Relaxed structures from a DFT study of the coincidence interface of Ir(111) with two sheets of graphene

They can include metastable forms and reference structures, such as a clean host or a free molecule. Learned potentials proposed many of the starting structures, and made any amorphous part.

A slab (C64Ir78), relaxed in r2SCAN+rVV10 with the first 45 atoms held:
142
Lattice="9.4881 2.3477 0 -6.7772 7.0431 0 0 0 30.7793" pbc="T T F"
C 3.389 1.554 9.833
C 5.76 2.142 9.833
C 3.05 2.923 9.818
C 1.695 3.314 9.833
C 5.421 3.511 9.818
C 4.066 3.901 9.808
C 6.437 4.489 9.833
C 1.356 4.683 9.836
C 3.727 5.27 9.818
C 2.372 5.661 9.833
C 6.098 5.858 9.836
C 4.743 6.248 9.833
C -2.033 8.207 9.836
C 1.017 0.967 9.862
C 0.678 2.336 9.855
C -0.678 2.728 9.859
C 8.132 2.728 9.862
C -1.017 4.097 9.855
C 7.792 4.097 9.855
C -2.373 4.488 9.856
C 0 5.075 9.856
C -2.712 5.858 9.855
C -4.067 6.249 9.859
C -0.339 6.445 9.855
C -1.695 6.837 9.856
C 2.033 7.031 9.855
C 0.677 7.423 9.859
C -4.405 7.619 9.855
C 4.404 7.618 9.855
C 3.049 8.009 9.862
C 0.338 8.793 9.855
C 2.71 9.379 9.874
Ir -1.356 2.334 13.307
Ir 1.353 2.339 13.308
Ir 4.063 2.337 13.311
Ir 6.775 2.333 13.308
Ir -2.71 4.682 13.307
Ir 0 4.686 13.307
Ir 2.712 4.686 13.311
Ir 5.422 4.681 13.311
Ir -4.069 7.033 13.307
Ir -1.358 7.031 13.307
Ir 1.357 7.033 13.307
Ir 4.069 7.032 13.308
Ir 2.71 9.379 13.306
C -0.397 1.263 6.51
C 1.975 1.85 6.507
C 0.619 2.242 6.509
C 4.347 2.437 6.503
C 2.991 2.829 6.504
C -2.092 3.024 6.508
C 6.719 3.024 6.506
C 5.364 3.416 6.503
C 0.281 3.611 6.508
C -1.075 4.002 6.51
C 7.735 4.002 6.508
C 2.653 4.198 6.503
C 1.297 4.589 6.507
C -3.786 4.785 6.507
C 5.025 4.785 6.502
C 3.669 5.176 6.503
C -1.414 5.372 6.509
C -2.769 5.763 6.509
C 6.041 5.763 6.506
C 0.958 5.959 6.508
C -0.397 6.35 6.51
C -5.48 6.546 6.51
C 3.33 6.546 6.506
C 1.975 6.937 6.508
C -3.108 7.133 6.508
C -4.464 7.524 6.509
C 4.347 7.524 6.508
C -0.736 7.72 6.508
C -2.091 8.111 6.507
C 1.636 8.307 6.509
C 0.28 8.698 6.508
C 2.653 9.285 6.511
Ir -0.002 1.553 15.479
Ir 2.708 1.554 15.479
Ir 5.42 1.553 15.478
Ir -1.357 3.901 15.477
Ir 1.354 3.902 15.479
Ir 4.065 3.902 15.48
Ir 6.777 3.901 15.479
Ir -5.424 6.25 15.479
Ir -2.713 6.249 15.478
Ir -0.001 6.25 15.477
Ir 5.421 6.25 15.479
Ir 2.71 6.251 15.479
Ir 1.355 8.597 15.479
Ir 1.353 0.772 17.68
Ir -2.713 3.119 17.679
Ir -0.002 3.119 17.679
Ir 2.709 3.119 17.68
Ir 5.42 3.119 17.68
Ir 8.131 3.119 17.68
Ir -4.069 5.467 17.679
Ir -1.358 5.467 17.679
Ir 1.353 5.467 17.679
Ir 4.064 5.467 17.68
Ir -2.713 7.815 17.679
Ir -0.002 7.815 17.679
Ir 2.709 7.815 17.68
Ir -1.358 2.337 19.907
Ir 1.353 2.337 19.907
Ir 4.064 2.337 19.907
Ir 6.775 2.337 19.907
Ir -2.713 4.685 19.907
Ir -0.003 4.685 19.907
Ir 2.708 4.685 19.907
Ir 5.419 4.685 19.907
Ir -4.069 7.032 19.907
Ir -1.358 7.032 19.907
Ir 1.353 7.032 19.907
Ir 4.064 7.032 19.907
Ir 2.708 9.38 19.908
Ir -0.004 1.555 22.11
Ir 2.708 1.555 22.11
Ir 5.418 1.554 22.11
Ir -1.359 3.902 22.11
Ir 1.352 3.902 22.11
Ir 4.063 3.902 22.11
Ir 6.774 3.902 22.11
Ir -5.425 6.25 22.11
Ir -2.714 6.25 22.11
Ir -0.004 6.25 22.11
Ir 2.707 6.25 22.11
Ir 5.418 6.25 22.11
Ir 1.352 8.598 22.11
Ir 1.351 0.772 24.278
Ir -2.715 3.12 24.278
Ir -0.004 3.12 24.278
Ir 2.707 3.12 24.277
Ir 5.418 3.12 24.278
Ir 8.128 3.12 24.278
Ir -4.07 5.468 24.278
Ir -1.36 5.468 24.278
Ir 1.351 5.468 24.278
Ir 4.062 5.468 24.278
Ir -2.715 7.815 24.278
Ir -0.004 7.815 24.278
Ir 2.707 7.815 24.278

A slab (C64Ir78), relaxed in r2SCAN+rVV10 with the first 45 atoms held:
142
Lattice="9.4881 2.3477 0 -6.7772 7.0431 0 0 0 32.0537" pbc="T T F"
C 1.017 0.967 13.308
C 3.389 1.554 13.279
C 5.76 2.142 13.279
C 0.678 2.336 13.301
C -0.678 2.728 13.305
C 8.132 2.728 13.308
C 3.05 2.923 13.264
C 1.695 3.314 13.279
C 5.421 3.511 13.264
C 4.066 3.901 13.254
C -1.017 4.097 13.301
C 7.792 4.097 13.3
C -2.373 4.488 13.302
C 6.437 4.489 13.279
C 1.356 4.683 13.282
C 0 5.075 13.302
C 3.727 5.27 13.264
C 2.372 5.661 13.279
C -2.712 5.858 13.301
C 6.098 5.858 13.282
C -4.067 6.249 13.305
C 4.743 6.248 13.279
C -0.339 6.445 13.301
C -1.695 6.837 13.302
C 2.033 7.031 13.3
C 0.677 7.423 13.305
C -4.405 7.619 13.3
C 4.404 7.618 13.301
C 3.049 8.009 13.308
C -2.033 8.207 13.282
C 0.338 8.793 13.301
C 2.71 9.379 13.32
Ir -1.356 2.334 16.753
Ir 1.353 2.339 16.754
Ir 4.063 2.337 16.757
Ir 6.775 2.333 16.754
Ir -2.71 4.682 16.753
Ir 0 4.686 16.753
Ir 2.712 4.686 16.757
Ir 5.422 4.681 16.757
Ir -4.069 7.033 16.753
Ir -1.358 7.031 16.753
Ir 1.357 7.033 16.753
Ir 4.069 7.032 16.754
Ir 2.71 9.379 16.752
Ir 4.324 3.376 6.045
Ir -0.949 3.613 6.043
Ir 1.742 7.626 6.071
Ir -5.03 5.771 6.256
Ir 0.546 0.859 6.406
Ir 1.724 3.016 6.351
Ir 7.585 3.249 6.439
Ir -2.555 5.542 6.423
Ir -0.732 8.336 6.409
Ir 3.465 5.745 6.473
Ir 3.555 1.021 6.557
Ir 6.104 5.276 6.554
Ir 0.787 5.377 6.58
C -0.334 1.363 9.945
C -1.689 1.754 9.944
C 2.038 1.949 9.944
C 0.683 2.341 9.944
C 4.41 2.536 9.94
C 3.055 2.927 9.94
C -2.028 3.124 9.945
C 6.782 3.123 9.942
C 5.427 3.514 9.94
C 0.344 3.71 9.943
C -1.011 4.102 9.943
C 2.716 4.296 9.938
C 1.361 4.688 9.938
C -3.723 4.884 9.945
C 5.088 4.884 9.94
C 3.733 5.275 9.936
C -1.35 5.471 9.941
C -2.706 5.862 9.942
C 6.104 5.863 9.942
C 1.022 6.058 9.935
C -0.334 6.449 9.938
C -5.417 6.645 9.946
C 3.394 6.645 9.939
C 2.039 7.037 9.938
C -3.045 7.232 9.942
C -4.401 7.623 9.945
C 4.41 7.623 9.944
C -0.672 7.819 9.938
C -2.028 8.21 9.941
C 1.699 8.406 9.941
C 0.344 8.797 9.941
C 2.716 9.384 9.945
Ir -0.001 1.553 18.926
Ir 2.709 1.553 18.926
Ir 5.421 1.553 18.925
Ir -1.356 3.901 18.924
Ir 1.354 3.902 18.925
Ir 4.066 3.901 18.926
Ir 6.777 3.901 18.926
Ir -5.423 6.25 18.926
Ir -2.712 6.249 18.924
Ir 0 6.25 18.924
Ir 5.422 6.249 18.925
Ir 2.711 6.25 18.926
Ir 1.355 8.597 18.926
Ir 1.355 0.771 21.134
Ir -2.711 3.119 21.133
Ir -0.001 3.119 21.133
Ir 2.71 3.119 21.133
Ir 5.421 3.119 21.133
Ir 8.132 3.119 21.134
Ir -4.067 5.467 21.133
Ir -1.356 5.467 21.132
Ir 1.355 5.466 21.133
Ir 4.066 5.467 21.133
Ir -2.711 7.814 21.133
Ir 0 7.814 21.133
Ir 2.71 7.814 21.134
Ir -1.356 2.336 23.343
Ir 1.355 2.336 23.343
Ir 4.066 2.336 23.343
Ir 6.777 2.336 23.343
Ir -2.711 4.684 23.343
Ir -0.001 4.684 23.343
Ir 2.71 4.684 23.343
Ir 5.421 4.684 23.343
Ir -4.067 7.032 23.343
Ir -1.356 7.032 23.343
Ir 1.355 7.032 23.343
Ir 4.066 7.032 23.343
Ir 2.71 9.379 23.344
Ir -0.001 1.554 25.512
Ir 2.71 1.554 25.512
Ir 5.421 1.554 25.512
Ir -1.356 3.902 25.512
Ir 1.355 3.901 25.512
Ir 4.066 3.901 25.511
Ir 6.777 3.901 25.512
Ir -5.422 6.249 25.512
Ir -2.711 6.249 25.512
Ir -0.001 6.249 25.512
Ir 2.71 6.249 25.512
Ir 5.421 6.249 25.512
Ir 1.355 8.597 25.512

A slab (C64Ir78, net moment 0.1 μB), relaxed in r2SCAN+rVV10 with the first 45 atoms held:
142
Lattice="9.4881 2.3477 0 -6.7772 7.0431 0 0 0 32.0537" pbc="T T F"
C 1.017 0.967 13.308
C 3.389 1.554 13.279
C 5.76 2.142 13.279
C 0.678 2.336 13.301
C -0.678 2.728 13.305
C 8.132 2.728 13.308
C 3.05 2.923 13.264
C 1.695 3.314 13.279
C 5.421 3.511 13.264
C 4.066 3.901 13.254
C -1.017 4.097 13.301
C 7.792 4.097 13.3
C -2.373 4.488 13.302
C 6.437 4.489 13.279
C 1.356 4.683 13.282
C 0 5.075 13.302
C 3.727 5.27 13.264
C 2.372 5.661 13.279
C -2.712 5.858 13.301
C 6.098 5.858 13.282
C -4.067 6.249 13.305
C 4.743 6.248 13.279
C -0.339 6.445 13.301
C -1.695 6.837 13.302
C 2.033 7.031 13.3
C 0.677 7.423 13.305
C -4.405 7.619 13.3
C 4.404 7.618 13.301
C 3.049 8.009 13.308
C -2.033 8.207 13.282
C 0.338 8.793 13.301
C 2.71 9.379 13.32
Ir -1.356 2.334 16.753
Ir 1.353 2.339 16.754
Ir 4.063 2.337 16.757
Ir 6.775 2.333 16.754
Ir -2.71 4.682 16.753
Ir 0 4.686 16.753
Ir 2.712 4.686 16.757
Ir 5.422 4.681 16.757
Ir -4.069 7.033 16.753
Ir -1.358 7.031 16.753
Ir 1.357 7.033 16.753
Ir 4.069 7.032 16.754
Ir 2.71 9.379 16.752
Ir -1.061 3.575 6.088
Ir 1.52 7.732 6.123
Ir 4.26 3.413 6.203
Ir 1.599 3.016 6.339
Ir -5.121 5.691 6.321
Ir -0.955 8.237 6.337
Ir 0.427 0.806 6.407
Ir 7.41 3.244 6.424
Ir -2.605 5.619 6.41
Ir 3.223 5.783 6.454
Ir 0.595 5.421 6.559
Ir 5.977 5.386 6.565
Ir 3.345 1.073 6.694
C -0.006 0.014 9.946
C 2.365 0.601 9.947
C 4.739 1.188 9.946
C -0.345 1.384 9.944
C -1.7 1.775 9.942
C 7.111 1.775 9.941
C 2.027 1.971 9.948
C 0.672 2.362 9.946
C 4.4 2.557 9.945
C 3.044 2.948 9.946
C -2.038 3.144 9.944
C 6.772 3.144 9.94
C -3.394 3.536 9.943
C 5.416 3.535 9.942
C 0.333 3.731 9.945
C -1.022 4.122 9.945
C 2.705 4.317 9.942
C 1.35 4.708 9.941
C -3.733 4.905 9.949
C 5.077 4.904 9.94
C -5.089 5.296 9.948
C 3.722 5.296 9.939
C -1.36 5.491 9.945
C -2.716 5.882 9.946
C 1.011 6.079 9.937
C -0.344 6.47 9.941
C -5.428 6.665 9.949
C 3.383 6.666 9.943
C 2.028 7.057 9.94
C -3.055 7.252 9.944
C -0.683 7.84 9.941
C 1.689 8.427 9.942
Ir -0.001 1.553 18.926
Ir 2.709 1.553 18.926
Ir 5.421 1.553 18.925
Ir -1.356 3.901 18.924
Ir 1.354 3.902 18.925
Ir 4.066 3.901 18.926
Ir 6.777 3.901 18.926
Ir -5.423 6.25 18.926
Ir -2.712 6.249 18.924
Ir 0 6.25 18.924
Ir 5.422 6.249 18.925
Ir 2.711 6.25 18.926
Ir 1.355 8.597 18.926
Ir 1.355 0.771 21.134
Ir -2.711 3.119 21.133
Ir -0.001 3.119 21.133
Ir 2.71 3.119 21.133
Ir 5.421 3.119 21.133
Ir 8.132 3.119 21.134
Ir -4.067 5.467 21.133
Ir -1.356 5.467 21.132
Ir 1.355 5.466 21.133
Ir 4.066 5.467 21.133
Ir -2.711 7.814 21.133
Ir 0 7.814 21.133
Ir 2.71 7.814 21.134
Ir -1.356 2.336 23.343
Ir 1.355 2.336 23.343
Ir 4.066 2.336 23.343
Ir 6.777 2.336 23.343
Ir -2.711 4.684 23.343
Ir -0.001 4.684 23.343
Ir 2.71 4.684 23.343
Ir 5.421 4.684 23.343
Ir -4.067 7.032 23.343
Ir -1.356 7.032 23.343
Ir 1.355 7.032 23.343
Ir 4.066 7.032 23.343
Ir 2.71 9.379 23.344
Ir -0.001 1.554 25.512
Ir 2.71 1.554 25.512
Ir 5.421 1.554 25.512
Ir -1.356 3.901 25.512
Ir 1.355 3.901 25.512
Ir 4.066 3.901 25.512
Ir 6.777 3.901 25.512
Ir -5.422 6.249 25.512
Ir -2.711 6.249 25.512
Ir -0.001 6.249 25.512
Ir 2.71 6.249 25.512
Ir 5.421 6.249 25.512
Ir 1.355 8.597 25.512
